Relaxed structures from a DFT study of interstitial H near the interface of amorphous HfO2 on amorphous In3GaZn2O8

They can include metastable forms and reference structures, such as a clean host or a free molecule. Learned potentials proposed many of the starting structures, and made any amorphous part.

A periodic cell (Ga10HHf40In30O160Zn20, charge -1), relaxed in r2SCAN:
261
Lattice="11 0 0 0 11 0 0 0 26.6804" pbc="T T T"
O 4.345 5.749 0.307
In 1.669 9.263 0.299
O 5.005 0.057 0.547
H 8.415 7.164 0.515
Ga 0.787 4.114 0.724
O 3.41 8.243 0.704
O 10.447 5.466 0.893
In 9.615 1.841 0.954
Zn 5.025 1.917 1.082
O 0.197 7.828 1.17
O 7.534 9.637 1.429
O 6.999 5.309 1.457
Zn 7.028 7.5 1.533
O 0.545 2.646 1.891
In 9.657 9.339 1.924
In 4.815 9.486 1.915
O 0.716 10.223 1.926
O 1.911 5.066 1.969
In 1.839 0.979 2.054
In 3.663 6.5 2.095
Zn 7.229 0.391 2.239
O 3.527 2.187 2.415
In 8.856 5.341 2.393
Ga 0.685 6.462 2.414
O 9.242 0.413 2.494
Zn 5.96 4.117 2.514
O 6.348 2.233 2.567
O 9.091 3.22 2.744
O 8.74 7.538 2.684
O 5.379 7.618 2.783
O 3.138 10.427 2.969
O 2.09 7.367 3.232
Zn 2.985 3.809 3.322
O 4.564 5.012 3.469
O 5.823 10.64 3.508
O 10.588 5.724 3.702
Zn 4.337 0.889 3.764
In 1.593 9.265 3.808
Zn 7.752 2.401 3.959
In 10.949 3.503 3.965
O 10.431 9.205 4.065
O 0.72 1.363 4.217
O 7.813 5.537 4.283
In 9.992 0.214 4.535
In 5.75 6.528 4.694
In 9.161 7.441 4.692
O 1.867 3.828 4.897
O 8.015 0.652 4.95
O 7.172 7.99 5.241
In 6.631 9.915 5.333
O 3.563 1.379 5.42
O 7.031 3.028 5.676
O 9.764 3.613 5.673
O 3.838 6.86 5.759
Ga 8.04 4.598 5.868
O 1.913 9.16 5.866
In 1.588 1.47 6.166
In 2.611 5.222 6.274
O 6.226 5.385 6.388
O 4.741 9.713 6.372
O 10.769 0.152 6.521
O 9.893 7.97 6.551
Ga 3.422 8.415 6.634
Ga 4.241 0.431 6.851
Zn 5.455 3.531 6.883
Zn 0.3 9.241 6.923
In 7.635 1.414 6.961
O 7.477 10.354 7.217
O 5.565 1.542 7.432
O 8.761 5.351 7.436
O 0.979 5.58 7.454
O 3.76 4.122 7.556
In 10.522 4.03 7.676
O 2.704 0.433 7.833
O 0.859 2.381 7.929
Ga 9.099 7.104 7.917
O 9.065 2.322 8.11
Zn 6.44 6.023 8.145
O 3.004 8.094 8.452
In 10.371 0.614 8.551
O 6.346 4.024 8.815
O 7.514 7.581 8.758
O 0.534 9.754 8.849
Zn 1.37 6.695 8.992
In 7.04 9.712 9.109
O 10.358 7.033 9.265
Zn 5.415 1.3 9.428
Zn 2.124 2.073 9.366
In 2.64 9.979 9.423
In 4.356 4.435 9.584
O 4.904 10.381 9.599
O 7.278 1.128 9.729
O 9.092 10.035 9.723
In 8.018 3.328 9.777
O 10.024 4.261 9.801
O 5.329 6.383 9.754
O 4.002 2.433 9.915
O 2.672 5.644 10.172
Ga 10.52 8.794 10.251
O 10.456 1.24 10.505
In 3.735 7.388 10.601
O 2.293 0.528 10.727
O 1.277 7.897 10.716
Ga 9.773 5.927 10.779
In 6.982 7.076 11.032
O 6.587 9.102 11.137
O 1.654 3.023 11.171
O 7.982 5.27 11.168
In 8.581 0.556 11.255
O 9.141 7.677 11.329
In 10.617 3.066 11.623
O 3.465 9.152 11.586
Ga 5.092 10.13 11.578
Zn 0.766 0.389 11.848
O 8.501 2.689 11.778
In 3.554 1.953 11.951
O 10.832 9.69 12.047
O 4.054 4.097 12.069
In 2.047 4.862 12.063
O 5.413 0.896 12.227
O 10.87 5.267 12.154
O 5.256 6.828 12.451
In 1.387 8.35 12.765
Zn 8.084 4.244 12.902
O 8.07 10.677 13.028
O 10.796 1.496 13.142
In 9.139 8.792 13.105
Ga 4.987 5.166 13.202
O 2.258 6.486 13.417
O 2.593 0.987 13.554
O 5.186 9.854 13.645
O 6.404 4.16 13.747
O 1.211 3.894 13.915
O 10.699 7.574 13.901
Zn 5.82 8.029 13.938
O 7.679 7.658 13.991
Hf 6.355 0.418 14.194
Zn 3.378 10.374 14.344
O 9.275 4.629 14.367
Hf 0.087 5.657 14.356
Zn 9.777 0.696 14.679
Hf 1.172 2.035 14.675
O 2.261 8.778 14.677
O 5.214 1.949 15.048
O 4.327 5.32 14.953
O 8.068 0.433 15.382
Hf 3.119 6.975 15.361
O 0.475 10.925 15.356
Zn 8.31 6.728 15.513
O 10.422 2.395 15.665
Hf 5.829 3.921 15.719
O 4.891 7.981 15.651
O 1.533 5.835 15.918
O 5.829 10.768 16.139
O 2.465 2.397 16.198
O 10.04 5.995 16.216
O 7.507 2.831 16.322
O 6.947 5.483 16.332
O 3.104 10.752 16.287
Hf 9.285 3.898 16.357
Hf 1.364 9.747 16.657
Hf 4.344 1.239 16.813
O 7.656 7.968 16.998
Hf 5.817 8.943 17.169
Hf 7.797 0.948 17.3
O 4.676 3.418 17.3
O 2.502 7.844 17.284
O 10.806 8.313 17.361
O 0.129 4.104 17.564
O 9.49 10.706 17.637
Hf 0.645 6.444 17.661
Hf 2.01 3.332 17.885
O 8.643 4.673 18.131
O 5.944 1.291 18.276
O 9.217 2.078 18.265
Hf 7.091 6.023 18.306
Hf 9.039 8.829 18.305
O 5.317 7.398 18.4
O 4.508 9.908 18.506
O 7.232 10.049 18.495
O 1.286 10.687 18.459
O 3.362 1.903 18.651
O 2.188 5.176 18.718
O 0.886 2.149 19.108
Hf 10.479 0.572 19.227
O 5.985 4.82 19.301
Hf 3.609 8.16 19.343
Hf 5.243 3.007 19.416
Hf 10.043 3.679 19.392
O 8.353 7.2 19.449
O 10.681 5.871 19.47
O 1.484 7.72 19.713
O 10.014 9.498 19.974
Hf 5.913 10.713 20.02
Hf 2.502 0.687 20.07
O 6.82 2.412 20.478
O 8.646 4.505 20.6
Hf 1.532 5.781 20.622
O 3.629 6.587 20.625
O 4.514 1.034 20.704
O 9.815 1.959 20.71
O 2.722 9.714 20.701
O 5.096 9.051 20.893
O 0.639 0.191 20.993
O 0.456 4.015 21.021
O 4.284 3.687 21.11
Hf 9.313 6.319 21.086
Hf 0.707 9.077 21.167
O 7.34 10.63 21.384
O 2.302 1.942 21.696
O 0.114 6.982 21.85
Hf 7.545 3.45 21.96
Hf 0.321 2.158 22.08
O 8.069 7.592 22.061
Hf 4.406 5.488 22.177
O 6.416 5.153 22.362
O 2.279 5.615 22.506
Hf 4.159 2.152 22.643
Hf 3.922 9.141 22.575
Hf 8.213 9.502 22.669
O 1.979 8.568 22.785
O 10.23 9.396 22.782
O 8.88 5.256 22.918
O 4.189 0.046 23.105
O 6.201 2.336 23.218
O 4.807 7.348 23.228
O 8.904 2.575 23.283
O 4.069 4.065 23.614
O 0.624 0.68 23.707
Hf 7.29 6.524 23.724
O 0.439 3.252 23.801
Hf 1.405 6.863 23.796
O 8.614 10.896 24.243
O 7.282 8.578 24.267
Hf 9.683 4.227 24.527
O 3.228 1.855 24.563
Hf 7.515 1.687 24.671
Hf 10.529 10.252 24.676
O 0.011 5.873 24.843
O 3.779 9.191 24.817
O 6.135 0.159 24.942
O 5.831 5.843 25.02
O 2.85 6.302 25.021
O 8.558 6.075 25.237
O 0.636 8.497 25.222
Hf 4.118 0.113 25.27
Hf 1.167 1.912 25.259
O 8.002 3.495 25.47
Hf 3.84 4.32 25.584
Hf 4.533 7.391 25.581
O 9.339 9.141 26.136
Hf 7.34 9.857 26.058
O 10.82 0.597 26.173
O 10.573 3.159 26.185
Hf 10.054 7.112 26.215
O 2.143 3.541 26.27
Zn 6.755 4.684 26.341
O 5.283 3.172 26.353
O 2.357 0.296 26.478
O 7.924 0.955 26.642
O 5.964 8.399 26.629

A periodic cell (Ga10HHf40In30O160Zn20, charge -1), relaxed in r2SCAN:
261
Lattice="11 0 0 0 11 0 0 0 26.6804" pbc="T T T"
O 7.912 0.936 0.022
In 1.709 9.242 0.244
O 4.339 5.7 0.344
O 4.991 0.042 0.576
O 3.444 8.237 0.733
Ga 0.844 4.071 0.781
In 9.629 1.818 0.954
O 10.53 5.392 0.955
Zn 5.041 1.901 1.106
O 0.423 7.761 1.125
O 6.991 5.302 1.474
Zn 6.904 7.389 1.47
O 7.429 9.633 1.5
O 8.857 7.329 1.597
In 9.612 9.393 1.801
O 0.578 2.59 1.938
In 4.844 9.486 1.947
O 0.693 10.202 1.901
In 1.885 0.937 1.976
O 1.942 5.03 2.031
In 3.647 6.491 2.11
Zn 7.2 0.429 2.212
O 3.552 2.159 2.444
In 8.883 5.256 2.351
Ga 0.725 6.44 2.422
O 9.222 0.409 2.501
O 6.408 2.28 2.532
Zn 5.918 4.122 2.506
O 9.136 3.193 2.779
O 5.365 7.601 2.789
O 3.116 10.401 2.95
Zn 3.014 3.789 3.33
O 2.107 7.324 3.317
O 4.582 5.016 3.506
O 5.785 10.703 3.527
O 10.501 5.915 3.692
In 1.527 9.236 3.704
Zn 4.243 0.843 3.832
O 10.258 9.079 3.898
Zn 7.743 2.41 3.974
In 10.983 3.367 3.995
O 0.677 1.265 4.279
O 7.88 5.615 4.254
In 9.934 0.116 4.524
In 5.754 6.577 4.68
In 9.228 7.369 4.678
O 1.84 3.914 4.83
O 7.273 8.089 4.896
O 7.999 0.685 4.968
In 6.627 9.946 5.309
O 3.493 1.34 5.487
O 7.038 3.088 5.688
O 9.78 3.645 5.655
O 3.827 6.907 5.698
O 1.835 9.293 5.765
Ga 8.076 4.641 5.864
In 1.532 1.166 6.231
In 2.598 5.261 6.227
O 4.732 9.707 6.33
O 6.301 5.502 6.378
O 10.648 0.036 6.53
Ga 3.341 8.469 6.531
O 9.888 7.932 6.562
Ga 4.248 0.409 6.902
Zn 5.484 3.585 6.876
In 7.615 1.421 6.975
Zn 0.307 9.169 6.982
O 7.436 10.346 7.209
O 5.552 1.57 7.425
O 3.81 4.227 7.511
O 8.806 5.307 7.458
O 1 5.531 7.478
In 10.566 3.974 7.673
O 2.72 0.299 7.898
O 0.843 2.256 7.928
Ga 9.131 7.047 7.945
O 9.067 2.319 8.095
Zn 6.349 6.056 8.184
O 2.833 8.09 8.27
In 10.308 0.573 8.571
O 6.324 4.072 8.813
O 7.524 7.549 8.757
O 0.489 9.754 8.866
Zn 1.46 6.721 8.976
In 7.013 9.669 9.099
O 10.401 7.013 9.288
Zn 5.406 1.304 9.433
Zn 2.121 1.934 9.359
In 2.632 9.794 9.521
In 4.301 4.455 9.564
O 4.96 10.374 9.597
O 7.276 1.188 9.711
O 9.043 10.019 9.733
In 8.008 3.347 9.763
O 10.037 4.231 9.805
O 5.261 6.423 9.83
O 3.974 2.436 9.891
O 2.636 5.637 10.235
Ga 10.502 8.789 10.259
O 10.423 1.194 10.527
O 2.302 0.448 10.741
O 1.323 8.004 10.708
Ga 9.793 5.898 10.783
In 7.001 7.055 11.01
In 3.745 7.184 11.114
O 1.642 2.955 11.189
O 7.997 5.249 11.173
O 6.638 9.086 11.171
In 8.522 0.55 11.26
O 9.157 7.652 11.337
In 10.596 3.024 11.606
O 3.534 9.148 11.588
Ga 5.141 10.123 11.574
O 8.482 2.681 11.777
Zn 0.76 0.38 11.861
In 3.551 1.916 11.937
O 4.052 4.071 12.092
In 2.022 4.779 12.114
O 10.798 9.686 12.076
O 5.426 0.893 12.228
O 10.861 5.231 12.18
O 5.387 6.754 12.54
In 1.34 8.34 12.785
Zn 8.043 4.205 12.914
In 9.13 8.786 13.11
O 8.07 10.689 13.057
O 10.808 1.502 13.162
O 2.585 6.582 13.177
Ga 4.974 5.097 13.275
O 2.596 0.99 13.568
O 5.204 9.852 13.655
O 6.39 4.092 13.807
O 10.709 7.495 13.873
O 1.217 3.91 13.959
Zn 5.868 8.046 13.975
O 7.718 7.679 14.061
Hf 6.35 0.427 14.23
Zn 3.378 10.362 14.334
O 9.198 4.58 14.417
Hf 10.973 5.58 14.384
Zn 9.768 0.709 14.682
Hf 1.176 2.015 14.713
O 2.243 8.767 14.656
O 4.306 5.292 15.008
O 5.192 1.933 15.105
O 8.069 0.444 15.411
Hf 3.13 6.999 15.352
O 0.47 10.934 15.375
Zn 8.284 6.706 15.572
O 10.423 2.417 15.68
O 4.897 7.97 15.654
Hf 5.81 3.898 15.789
O 1.485 5.904 15.827
O 5.821 10.75 16.141
O 2.453 2.379 16.245
O 10.003 5.951 16.254
O 3.091 10.732 16.27
O 7.484 2.814 16.389
Hf 9.258 3.868 16.448
O 6.942 5.452 16.392
Hf 1.353 9.748 16.694
Hf 4.337 1.184 16.865
O 7.667 7.93 17.045
Hf 5.829 8.931 17.181
Hf 7.818 0.936 17.339
O 2.485 7.839 17.26
O 4.652 3.405 17.36
O 10.801 8.294 17.361
O 0.146 4.12 17.601
Hf 0.653 6.425 17.656
O 9.511 10.709 17.677
Hf 2.031 3.32 17.935
O 8.637 4.673 18.224
O 5.964 1.276 18.316
O 9.246 2.101 18.274
Hf 9.061 8.828 18.346
Hf 7.085 6.041 18.36
O 5.316 7.395 18.405
O 7.237 10.035 18.441
O 4.508 9.933 18.462
O 1.304 10.706 18.473
O 3.376 1.874 18.693
O 2.192 5.197 18.713
O 0.897 2.156 19.148
Hf 10.495 0.572 19.271
O 5.988 4.824 19.35
Hf 3.628 8.181 19.387
Hf 5.253 3.004 19.456
Hf 10.064 3.71 19.454
O 10.691 5.909 19.508
O 8.343 7.221 19.509
O 1.524 7.749 19.765
O 10.108 9.471 19.957
Hf 5.945 10.716 19.998
Hf 2.519 0.681 20.124
O 6.849 2.435 20.503
Hf 1.552 5.812 20.643
O 3.659 6.57 20.63
O 9.831 1.986 20.739
O 8.719 4.543 20.746
O 2.749 9.738 20.739
O 4.55 1.02 20.752
O 5.095 9.018 20.787
O 0.648 0.205 21.034
O 0.5 4.028 21.044
O 4.298 3.683 21.137
O 7.536 10.626 21.145
Hf 9.301 6.391 21.165
Hf 0.735 9.092 21.254
O 2.307 1.964 21.724
O 0.124 7.005 21.9
Hf 7.527 3.457 22.001
Hf 0.332 2.178 22.102
O 7.976 7.605 22.121
Hf 4.432 5.506 22.203
O 6.443 5.154 22.42
O 2.294 5.644 22.529
Hf 4.095 9.178 22.593
Hf 4.148 2.169 22.678
Hf 7.999 9.532 22.687
O 2.047 8.563 22.838
O 10.138 9.413 22.788
H 6.011 9.636 22.942
O 8.92 5.382 23.094
O 4.05 0.106 23.161
O 6.199 2.323 23.258
O 8.889 2.625 23.337
O 4.818 7.311 23.295
O 4.069 4.078 23.627
O 0.595 0.68 23.726
O 0.435 3.268 23.84
Hf 1.398 6.886 23.821
Hf 7.321 6.53 23.854
O 8.544 10.906 24.271
O 7.468 8.484 24.473
O 3.227 1.919 24.625
Hf 9.713 4.234 24.609
Hf 10.466 10.24 24.64
Hf 7.499 1.699 24.728
O 10.979 5.922 24.93
O 3.826 9.199 24.881
O 6.112 0.179 25.006
O 5.813 5.794 25.054
O 2.825 6.288 25.067
O 0.583 8.518 25.223
Hf 4.108 0.136 25.284
Hf 1.153 1.901 25.279
O 8.489 6.084 25.548
O 8.058 3.463 25.573
Hf 3.855 4.274 25.599
Hf 4.507 7.358 25.589
Hf 7.296 9.842 26.099
O 10.805 0.582 26.179
O 10.612 3.137 26.232
O 5.317 3.126 26.347
O 2.17 3.499 26.329
O 9.333 9.159 26.273
Zn 6.768 4.659 26.358
Hf 10.056 7.11 26.361
O 2.349 0.303 26.504
O 5.994 8.306 26.647

A periodic cell (Ga10HHf40In30O160Zn20, net moment 1 μB), relaxed in r2SCAN:
261
Lattice="11 0 0 0 11 0 0 0 26.6804" pbc="T T T"
O 4.332 5.693 0.305
In 1.782 9.273 0.288
O 5.106 10.942 0.48
Ga 0.837 4.095 0.724
O 3.548 8.258 0.711
O 10.48 5.385 0.843
In 9.621 1.854 0.945
Zn 5.069 1.836 1.069
O 0.512 7.731 1.11
O 7.005 5.328 1.413
O 7.394 9.654 1.477
O 8.904 7.373 1.572
Zn 6.942 7.487 1.579
In 9.628 9.424 1.809
O 0.555 2.632 1.885
O 0.724 10.179 1.908
O 1.943 5.04 1.983
In 4.834 9.534 2.022
In 1.816 0.966 2.124
In 3.694 6.477 2.097
Zn 7.237 0.4 2.339
In 8.894 5.275 2.313
O 3.559 2.154 2.388
O 9.246 0.416 2.479
O 6.406 2.257 2.504
Zn 5.976 4.123 2.493
Ga 0.79 6.457 2.453
O 9.123 3.208 2.738
O 5.376 7.625 2.786
O 3.123 10.421 2.987
Zn 3.044 3.787 3.317
O 2.181 7.336 3.309
O 4.611 5.016 3.469
O 5.795 10.71 3.573
O 10.532 5.89 3.654
Zn 4.292 0.914 3.818
In 1.57 9.226 3.796
O 10.297 9.078 3.896
Zn 7.762 2.429 3.963
In 10.977 3.436 3.972
O 0.717 1.295 4.217
O 7.901 5.63 4.214
In 9.977 0.124 4.54
In 5.764 6.585 4.69
In 9.255 7.374 4.691
O 1.866 3.892 4.826
O 8.029 0.687 4.941
O 7.287 8.098 4.858
In 6.66 9.94 5.365
O 3.532 1.399 5.462
O 9.789 3.671 5.647
O 7.051 3.093 5.659
Ga 8.085 4.656 5.839
O 3.876 6.894 5.764
O 1.889 9.167 5.854
In 1.564 1.356 6.21
In 2.617 5.25 6.24
O 6.322 5.483 6.355
O 4.76 9.718 6.378
O 10.744 0.108 6.526
O 9.888 8.01 6.559
Ga 3.417 8.438 6.642
Ga 4.262 0.442 6.873
Zn 5.494 3.582 6.861
In 7.645 1.449 6.958
Zn 0.327 9.22 6.996
O 7.506 10.374 7.227
O 5.582 1.574 7.421
O 8.81 5.376 7.421
O 0.999 5.59 7.449
O 3.813 4.19 7.515
In 10.55 4.036 7.682
O 2.721 0.391 7.849
O 0.861 2.355 7.937
Ga 9.129 7.119 7.936
O 9.082 2.347 8.099
Zn 6.452 6.042 8.159
O 2.987 8.105 8.454
In 10.343 0.611 8.573
O 6.362 4.06 8.789
O 7.531 7.602 8.752
O 0.54 9.774 8.89
Zn 1.396 6.711 8.992
In 7.047 9.726 9.122
O 10.386 7.051 9.283
Zn 5.424 1.333 9.428
Zn 2.109 2.076 9.394
In 2.654 9.976 9.467
In 4.353 4.457 9.559
O 4.932 10.41 9.605
O 7.29 1.173 9.729
O 9.091 10.051 9.747
In 8.026 3.355 9.777
O 10.035 4.279 9.809
O 5.332 6.403 9.76
O 3.999 2.458 9.911
O 2.675 5.653 10.187
Ga 10.528 8.807 10.283
O 10.452 1.251 10.524
In 3.741 7.386 10.648
O 2.299 0.545 10.75
Ga 9.786 5.942 10.794
O 1.289 7.911 10.754
In 6.986 7.088 11.039
O 1.652 3.036 11.191
O 7.99 5.286 11.176
O 6.599 9.113 11.155
In 8.569 0.584 11.271
O 9.151 7.691 11.343
In 10.615 3.08 11.628
O 3.481 9.178 11.587
Ga 5.107 10.151 11.581
O 8.501 2.714 11.79
Zn 0.764 0.404 11.867
In 3.559 1.969 11.961
O 4.043 4.104 12.098
In 2.044 4.877 12.081
O 10.831 9.704 12.083
O 5.421 0.913 12.241
O 10.866 5.279 12.184
O 5.248 6.836 12.461
In 1.368 8.352 12.802
Zn 8.092 4.264 12.917
O 8.061 10.697 13.041
In 9.129 8.808 13.12
O 10.797 1.52 13.163
Ga 4.984 5.174 13.216
O 2.273 6.503 13.445
O 2.594 1.011 13.577
O 5.179 9.869 13.662
O 6.408 4.176 13.759
O 1.213 3.921 13.942
O 10.682 7.575 13.939
Zn 5.809 8.042 13.943
O 7.669 7.677 14.008
Hf 6.355 0.426 14.201
O 9.251 4.659 14.412
Hf 0.066 5.656 14.39
Zn 3.369 10.387 14.35
Zn 9.767 0.74 14.691
Hf 1.17 2.061 14.69
O 2.244 8.789 14.72
O 4.335 5.329 14.978
O 5.215 1.961 15.059
O 8.068 0.437 15.399
Hf 3.116 6.968 15.38
O 0.464 10.961 15.386
Zn 8.308 6.73 15.51
O 10.416 2.445 15.684
Hf 5.835 3.922 15.722
O 4.881 7.99 15.662
O 1.517 5.852 15.954
O 2.459 2.421 16.223
O 5.826 10.78 16.159
O 10.02 5.994 16.279
O 3.1 10.767 16.301
O 7.5 2.825 16.353
Hf 9.26 3.914 16.418
O 6.991 5.457 16.355
Hf 1.356 9.757 16.645
Hf 4.342 1.252 16.817
O 7.64 7.962 17.017
Hf 5.806 8.951 17.175
Hf 7.794 0.946 17.314
O 4.689 3.429 17.313
O 2.515 7.846 17.33
O 10.805 8.319 17.373
O 0.107 4.116 17.627
Hf 0.623 6.445 17.696
O 9.489 10.698 17.651
Hf 1.992 3.336 17.912
O 8.605 4.644 18.239
O 5.944 1.294 18.295
O 9.225 2.073 18.282
Hf 7.071 6.038 18.316
Hf 9.035 8.827 18.311
O 5.298 7.402 18.407
O 4.485 9.906 18.53
O 7.226 10.043 18.499
O 1.3 10.667 18.475
O 3.365 1.914 18.662
O 2.176 5.185 18.748
O 0.891 2.126 19.119
Hf 10.485 0.56 19.23
O 5.96 4.85 19.325
Hf 3.562 8.152 19.299
Hf 5.239 3.022 19.398
Hf 10.029 3.67 19.443
O 10.656 5.874 19.526
O 8.348 7.195 19.462
O 1.439 7.718 19.732
Hf 2.52 0.653 20.048
O 10.004 9.484 19.999
Hf 5.92 10.709 20.023
O 6.831 2.48 20.477
Hf 1.5 5.777 20.643
O 3.591 6.623 20.649
O 4.534 1.042 20.707
O 9.835 1.926 20.721
O 2.738 9.681 20.719
O 8.754 4.515 20.798
O 5.146 9.069 20.934
O 0.66 0.17 20.999
O 0.5 3.978 21.032
O 4.26 3.687 21.095
Hf 9.279 6.381 21.128
Hf 0.707 9.076 21.189
O 7.377 10.736 21.353
O 2.318 1.905 21.685
O 0.079 6.982 21.901
Hf 7.467 3.491 21.984
O 8.004 7.673 22.031
Hf 0.348 2.124 22.061
Hf 4.365 5.473 22.143
O 6.38 5.223 22.28
O 2.244 5.636 22.533
Hf 4.153 2.138 22.616
Hf 3.947 9.11 22.566
Hf 8.22 9.586 22.636
O 1.987 8.541 22.819
O 10.236 9.408 22.808
O 4.178 0.018 23.093
O 6.19 2.379 23.245
O 8.762 5.428 23.18
O 4.901 7.325 23.236
O 8.898 2.622 23.263
O 4.032 4.051 23.577
O 0.615 0.672 23.731
Hf 7.119 6.658 23.653
O 0.479 3.243 23.784
Hf 1.339 6.874 23.816
O 7.213 8.736 24.19
O 8.626 10.957 24.251
O 3.241 1.851 24.542
Hf 9.773 4.146 24.479
Hf 7.524 1.74 24.688
Hf 10.507 10.258 24.705
O 3.835 9.163 24.833
O 6.138 0.232 24.905
O 10.83 5.951 24.872
O 5.781 5.745 24.987
O 2.817 6.312 25.018
Hf 4.135 0.107 25.23
Hf 1.204 1.869 25.283
O 0.603 8.505 25.268
O 8.081 3.563 25.488
Hf 3.873 4.271 25.548
O 8.258 6.592 25.537
Hf 4.515 7.346 25.612
H 7.566 7.087 26.034
Hf 7.269 9.926 26.069
O 10.861 0.564 26.215
O 10.615 3.111 26.151
O 9.293 9.183 26.226
O 5.309 3.085 26.299
O 2.168 3.527 26.255
Zn 6.708 4.615 26.332
Hf 10.136 7.169 26.386
O 2.411 0.297 26.465
O 6.204 8.144 26.495
O 7.932 0.978 26.628
